Relaxed structures from a DFT study of an ordered monolayer of the thiol C8H18S (R-SH → RS* + H*, R = octyl, H* on a surface anion) on bare monoclinic HfO2(-111)

They can include metastable forms, forms that only their symmetry keeps from distorting, and reference structures, such as a clean host or a free molecule. Many lattices were held, and may come from another functional. Learned potentials proposed many of the starting structures, and made any amorphous part.

A slab (16 C, 36 H, 12 Hf, 24 O and 2 S atoms), relaxed in rev-vdW-DF2 with the first 12 atoms held:
90
Lattice="6.2653 3.6776 0 -5.6051 3.6776 0 0 0 42" pbc="T T F"
O -3.946 3.174 1
O 4.985 4.093 1.448
O -1.22 4.177 1.553
Hf -2.428 2.306 1.904
O 2.559 4.306 1.949
O 1.771 1.988 2.136
Hf 3.791 2.556 2.16
Hf 0.645 3.773 2.445
Hf -5.026 3.994 2.425
O 0.221 5.776 2.943
O -0.571 2.208 3.154
O -3.358 3.061 3.492
O 3.724 2.884 4.13
O 1.029 3.84 4.502
O 0.234 0.274 4.732
Hf -0.112 5.702 5.037
Hf -0.284 2.249 5.304
O -1.38 4.102 5.259
O -2.227 1.676 5.542
Hf -3.341 3.495 5.49
Hf 2.763 3.787 5.744
O 1.786 1.814 6.066
O 1.623 5.605 6.264
O 4.522 2.942 6.6
O -0.262 2.613 7.348
O -3.024 3.542 7.665
O 2.418 3.668 7.835
Hf 1.465 1.7 8.217
Hf 2.031 5.624 8.484
Hf 4.5 3.214 8.563
O 0.032 5.072 8.64
O -5.348 3.766 8.656
Hf -1.266 3.504 8.916
O -2.208 1.532 9.111
O -2.356 5.384 9.28
O 0.455 2.599 9.864
H 0.957 3.257 10.419
S 1.899 5.237 11.034
H -0.448 5.829 11.125
H 0.617 7.266 11.109
C 0.478 6.261 11.547
H -2.688 2.642 11.684
H 1.707 1.067 11.802
H 3.033 2.228 11.835
S -1.731 3.66 11.793
C -2.936 4.971 12.288
H -0.735 1.12 12.991
H 4.093 3.786 13.016
C 0.365 6.372 13.059
C 5.105 3.885 13.451
H -0.026 5.428 13.479
H 1.376 6.499 13.488
H 0.64 2.533 13.777
H 2.066 3.56 13.758
C -3.081 5.116 13.807
C 1.652 2.64 14.212
H -3.502 4.188 14.232
H -2.079 5.225 14.259
H -1.584 2.531 14.848
H 3.199 5.259 14.881
C 5.005 4.082 14.957
C -2.055 1.651 15.325
H -0.241 0.474 15.383
H 4.549 3.19 15.424
C 1.54 2.828 15.733
H -0.277 4.011 15.716
H 1.203 4.967 15.694
C 0.741 4.07 16.146
H 1.079 1.931 16.186
H 2.555 2.893 16.17
H -3.957 3.084 16.708
H -2.461 4.013 16.689
C -2.17 1.881 16.828
C -2.953 3.147 17.169
H -1.158 1.94 17.27
H 3.614 4.683 17.303
H -1.156 5.484 17.613
H 0.338 6.415 17.598
C 0.636 4.273 17.662
H 0.158 3.387 18.124
H 1.651 4.322 18.098
C -0.144 5.532 18.055
C -3.085 3.391 18.668
H -3.651 4.312 18.889
H -2.094 3.485 19.138
H -3.6 2.552 19.159
C -0.261 5.745 19.564
H 4.765 2.976 19.794
H 0.729 5.855 20.033
H -0.763 4.897 20.054

A slab (16 C, 36 H, 12 Hf, 24 O and 2 S atoms), relaxed in rev-vdW-DF2 with the first 12 atoms held:
90
Lattice="6.2653 3.6776 0 -5.6051 3.6776 0 0 0 42" pbc="T T F"
O -3.946 3.174 1
O 4.985 4.093 1.448
O -1.22 4.177 1.553
Hf -2.428 2.306 1.904
O 2.559 4.306 1.949
O 1.771 1.988 2.136
Hf 3.791 2.556 2.16
Hf 0.645 3.773 2.445
Hf -5.026 3.994 2.425
O 0.221 5.776 2.943
O -0.571 2.208 3.154
O -3.358 3.061 3.492
O 3.731 2.898 4.134
O 1.039 3.858 4.51
O 0.228 0.271 4.74
Hf -0.117 5.706 5.044
O -1.392 4.101 5.196
Hf -0.292 2.264 5.3
Hf -3.342 3.506 5.479
O -2.225 1.672 5.561
Hf 2.775 3.778 5.768
O 1.769 1.828 6.048
O 1.624 5.611 6.304
O 4.496 2.854 6.638
O -0.252 2.725 7.328
O -3.001 3.581 7.595
O 2.389 3.684 7.856
Hf 1.463 1.73 8.175
Hf 2.05 5.692 8.437
O -5.368 3.802 8.479
Hf 4.522 3.222 8.626
Hf -1.317 3.519 8.913
O -2.199 1.509 8.968
O 0.147 5.088 8.955
O -2.353 5.376 9.21
O 0.37 2.544 9.871
H 0.864 3.108 10.494
S -3.137 2.975 10.868
H 2.474 1.626 11.432
S -0.634 6.339 11.471
H 0.723 6.438 11.524
H 0.844 0.961 11.59
C -3.702 4.442 11.816
H -1.243 1.219 12.385
H 3.445 4.138 12.466
C 4.516 3.96 12.668
C -3.484 4.292 13.318
H -2.401 4.184 13.525
H -3.957 3.357 13.676
H 0.482 1.934 13.83
H 2.046 2.739 13.757
C 1.55 1.807 14.091
C 4.728 3.611 14.138
H 4.259 2.637 14.366
H 5.805 3.495 14.353
H -1.685 2.005 14.744
H 3.05 4.814 14.763
C 4.124 4.711 15.016
C 1.681 1.671 15.608
H 1.22 0.716 15.928
H -2.853 5.264 15.883
H -0.022 2.913 16.094
H 1.513 3.779 16.084
C 1.042 2.824 16.384
C 4.262 4.497 16.523
H -0.934 0.741 16.796
H 3.805 3.532 16.81
H -2.194 2.918 17.007
H 2.545 5.716 17.01
C -2.656 1.958 17.311
C 1.142 2.656 17.9
H 0.681 1.692 18.191
H 2.208 2.571 18.192
H -0.574 3.868 18.41
H 0.951 4.749 18.418
C 0.49 3.784 18.698
C -2.574 1.819 18.83
H -1.515 1.745 19.138
H 3.221 4.546 19.141
H -4.293 3.064 19.235
H -2.759 3.93 19.25
C -3.239 2.985 19.564
C 0.602 3.573 20.208
H 0.123 2.628 20.511
H 1.658 3.516 20.521
H 0.126 4.389 20.774
C -3.187 2.865 21.087
H -2.147 2.818 21.446
H 2.565 5.632 21.433
H -3.669 3.727 21.574

A slab (16 C, 36 H, 12 Hf, 24 O and 2 S atoms), relaxed in rev-vdW-DF2 with the first 12 atoms held:
90
Lattice="6.2653 3.6776 0 -5.6051 3.6776 0 0 0 42" pbc="T T F"
O -3.946 3.174 1
O 4.985 4.093 1.448
O -1.22 4.177 1.553
Hf -2.428 2.306 1.904
O 2.559 4.306 1.949
O 1.771 1.988 2.136
Hf 3.791 2.556 2.16
Hf 0.645 3.773 2.445
Hf -5.026 3.994 2.425
O 0.221 5.776 2.943
O -0.571 2.208 3.154
O -3.358 3.061 3.492
O 3.724 2.884 4.132
O 1.028 3.842 4.502
O 0.233 0.269 4.733
Hf -0.115 5.7 5.039
Hf -0.286 2.246 5.293
O -1.384 4.102 5.259
O -2.23 1.673 5.539
Hf -3.346 3.491 5.496
Hf 2.758 3.786 5.752
O 1.785 1.814 6.063
O 1.615 5.598 6.28
O 4.524 2.943 6.608
O -0.26 2.618 7.33
O -3.047 3.536 7.659
O 2.413 3.669 7.843
Hf 1.453 1.692 8.217
Hf 2.032 5.617 8.514
Hf 4.498 3.214 8.567
O -5.352 3.761 8.704
O 0.031 5.083 8.678
Hf -1.262 3.495 8.89
O -2.207 1.552 9.083
O -2.367 5.375 9.251
O 0.444 2.603 9.846
H 0.928 3.316 10.364
H 3.367 3.224 11.136
S 1.809 5.098 11.1
H 4.172 4.753 11.583
H -2.965 3.125 11.696
S -1.865 3.959 11.653
C 3.263 4.151 11.731
H -0.492 2.105 12.42
H 0.178 3.718 12.713
C -0.736 3.108 12.805
C 3.068 3.773 13.198
H 2.298 2.983 13.266
H -0.896 6.042 13.428
H 2.661 4.648 13.741
H 5.147 4.034 13.772
C 4.339 3.291 13.903
C -1.209 3.085 14.254
H -2.062 2.394 14.374
H -1.579 4.085 14.538
H 0.367 1.716 14.852
H 0.761 3.421 15.06
C -0.057 2.686 15.18
C 4.089 3.069 15.397
H 3.323 2.279 15.529
H 3.635 3.988 15.819
H 0.152 5.435 15.86
H 0.51 7.151 16.046
C -0.275 6.391 16.217
C -0.433 2.606 16.657
H -1.209 1.833 16.808
H -0.893 3.562 16.971
H 1.239 1.355 17.231
H 1.549 3.085 17.363
C 0.776 2.312 17.544
C -0.576 6.298 17.714
H -1.351 5.527 17.887
H 4.574 3.573 18.051
H 1.091 5.035 18.266
H 1.42 6.76 18.411
C 0.643 5.993 18.586
C 0.454 2.263 19.035
H -0.268 1.45 19.233
H -0.059 3.198 19.328
H -3.4 4.815 19.622
H 2.411 2.889 19.696
C 1.693 2.075 19.912
C 0.303 5.935 20.075
H -0.461 5.167 20.279
H -0.105 6.897 20.426
H 1.187 5.702 20.689
C 1.379 2.051 21.406
H 0.694 1.225 21.655
H 0.896 2.99 21.723
H 2.29 1.923 22.01

A slab (8 C, 18 H, 12 Hf, 24 O and 1 S atoms), relaxed in rev-vdW-DF2 with the first 12 atoms held:
63
Lattice="6.2653 3.6776 0 -5.6051 3.6776 0 0 0 42" pbc="T T F"
O -3.946 3.174 1
O 4.985 4.093 1.448
O -1.22 4.177 1.553
Hf -2.428 2.306 1.904
O 2.559 4.306 1.949
O 1.771 1.988 2.136
Hf 3.791 2.556 2.16
Hf 0.645 3.773 2.445
Hf -5.026 3.994 2.425
O 0.221 5.776 2.943
O -0.571 2.208 3.154
O -3.358 3.061 3.492
O 3.732 2.905 4.13
O 1.039 3.855 4.504
O 0.229 0.276 4.741
Hf -0.107 5.702 5.03
O -1.39 4.101 5.192
Hf -0.29 2.265 5.31
Hf -3.342 3.51 5.486
O -2.218 1.674 5.581
Hf 2.763 3.787 5.756
O 1.77 1.831 6.057
O 1.628 5.613 6.284
O 4.484 2.842 6.613
O -0.227 2.76 7.339
O -2.981 3.601 7.613
O 2.409 3.685 7.853
Hf 1.482 1.739 8.201
O -5.36 3.808 8.43
Hf 2.058 5.689 8.463
Hf 4.528 3.209 8.556
O -2.135 1.506 8.923
Hf -1.307 3.517 8.925
O 0.133 5.112 8.94
O -2.34 5.399 9.291
O 0.386 2.556 9.893
H 0.898 3.112 10.512
S -3.296 2.751 10.811
H 5.672 3.698 10.799
H 1.384 1.191 11.587
H 3.319 3.64 11.78
C 0.443 7.08 11.8
C -4.354 3.815 11.87
H 0.367 5.978 11.863
H -1.153 1.462 12.679
H 0.975 3.743 12.677
C 3.725 3.485 12.8
C 5.146 4.049 12.848
H -3.975 3.692 12.9
H 3.753 2.391 12.963
H -1.432 3.834 13.547
H 2.782 5.23 13.643
C 1.343 3.619 13.718
C 2.778 4.136 13.806
H 1.325 2.53 13.918
H 5.576 3.894 13.857
H 0.386 5.413 14.436
C -1.053 3.798 14.584
C 0.377 4.332 14.665
H 3.162 3.976 14.833
H -1.105 2.748 14.914
H -1.742 4.384 15.214
H 0.751 4.239 15.702

A slab (8 C, 18 H, 12 Hf, 24 O and 1 S atoms), relaxed in rev-vdW-DF2 with the first 12 atoms held:
63
Lattice="6.2653 3.6776 0 -5.6051 3.6776 0 0 0 42" pbc="T T F"
O -3.946 3.174 1
O 4.985 4.093 1.448
O -1.22 4.177 1.553
Hf -2.428 2.306 1.904
O 2.559 4.306 1.949
O 1.771 1.988 2.136
Hf 3.791 2.556 2.16
Hf 0.645 3.773 2.445
Hf -5.026 3.994 2.425
O 0.221 5.776 2.943
O -0.571 2.208 3.154
O -3.358 3.061 3.492
O 3.732 2.906 4.13
O 1.039 3.853 4.504
O 0.229 0.277 4.74
Hf -0.108 5.702 5.031
O -1.389 4.101 5.191
Hf -0.289 2.265 5.308
Hf -3.342 3.511 5.485
O -2.216 1.674 5.583
Hf 2.764 3.786 5.756
O 1.769 1.831 6.059
O 1.629 5.612 6.278
O 4.484 2.844 6.614
O -0.224 2.765 7.339
O -2.982 3.602 7.612
O 2.412 3.685 7.855
Hf 1.485 1.737 8.207
O -5.365 3.811 8.42
Hf 2.054 5.689 8.458
Hf 4.527 3.213 8.56
O -2.136 1.516 8.93
Hf -1.302 3.515 8.915
O 0.13 5.11 8.924
O -2.336 5.396 9.292
O 0.386 2.552 9.898
H 0.895 3.09 10.534
S -3.367 2.731 10.806
H 5.511 4.017 10.88
H 0.176 5.992 11.378
H 1.302 1.086 11.747
C 0.288 7.044 11.696
H 3.23 4.025 11.85
C -4.493 3.691 11.895
H 3.415 2.314 12.282
C 3.548 3.346 12.663
H 0.923 2.766 12.812
H -4.185 3.438 12.925
C 5.031 3.605 12.938
H 0.947 4.532 12.919
H -1.105 0.968 13.286
H -1.547 2.981 13.479
C 1.15 3.608 13.494
H -0.214 6.635 13.762
C 2.635 3.572 13.871
H -1.467 4.695 13.911
C -1.271 3.68 14.287
H 2.905 4.526 14.364
H 2.806 2.78 14.625
C 0.197 3.521 14.687
H -1.948 3.5 15.137
H 0.347 2.548 15.189
H 0.466 4.294 15.431

A slab (8 C, 18 H, 12 Hf, 24 O and 1 S atoms), relaxed in rev-vdW-DF2 with the first 12 atoms held:
63
Lattice="6.2653 3.6776 0 -5.6051 3.6776 0 0 0 42" pbc="T T F"
O -3.946 3.174 1
O 4.985 4.093 1.448
O -1.22 4.177 1.553
Hf -2.428 2.306 1.904
O 2.559 4.306 1.949
O 1.771 1.988 2.136
Hf 3.791 2.556 2.16
Hf 0.645 3.773 2.445
Hf -5.026 3.994 2.425
O 0.221 5.776 2.943
O -0.571 2.208 3.154
O -3.358 3.061 3.492
O 3.733 2.903 4.129
O 1.039 3.862 4.506
O 0.226 0.272 4.743
Hf -0.108 5.702 5.027
O -1.391 4.099 5.184
Hf -0.293 2.266 5.313
Hf -3.34 3.514 5.487
O -2.22 1.673 5.583
Hf 2.76 3.784 5.755
O 1.765 1.831 6.048
O 1.628 5.616 6.303
O 4.475 2.831 6.603
O -0.221 2.777 7.34
O -2.984 3.61 7.613
O 2.395 3.677 7.843
Hf 1.479 1.744 8.203
O -5.376 3.807 8.402
Hf 4.522 3.204 8.539
Hf 2.056 5.696 8.451
O -2.164 1.494 8.894
Hf -1.306 3.505 8.936
O 0.145 5.115 8.96
O -2.335 5.391 9.279
O 0.381 2.535 9.9
H 0.314 1.889 10.63
S -3.316 3.18 10.82
H 2.161 4.506 10.817
H 4.632 4.171 11.036
C 2.75 5.151 11.507
C 4.014 4.405 11.926
H -0.453 5.46 11.855
H 2.855 2.587 12.146
H 2.095 5.282 12.384
H -1.619 1.384 12.549
C 3.667 3.117 12.68
H 0.195 3.186 12.854
C -0.763 5.833 12.852
H 0.11 6.373 13.267
H -2.037 4.171 13.375
H 3.261 3.387 13.674
H 0.867 0.944 13.82
C -1.115 4.65 13.757
C -0.013 3.598 13.863
H 0.93 4.077 14.191
H -1.335 2.028 14.548
C 0.708 1.354 14.833
C -0.352 2.456 14.822
H -1.358 5.029 14.769
H 1.679 1.743 15.18
H 0.425 0.52 15.494
H -0.479 2.864 15.841
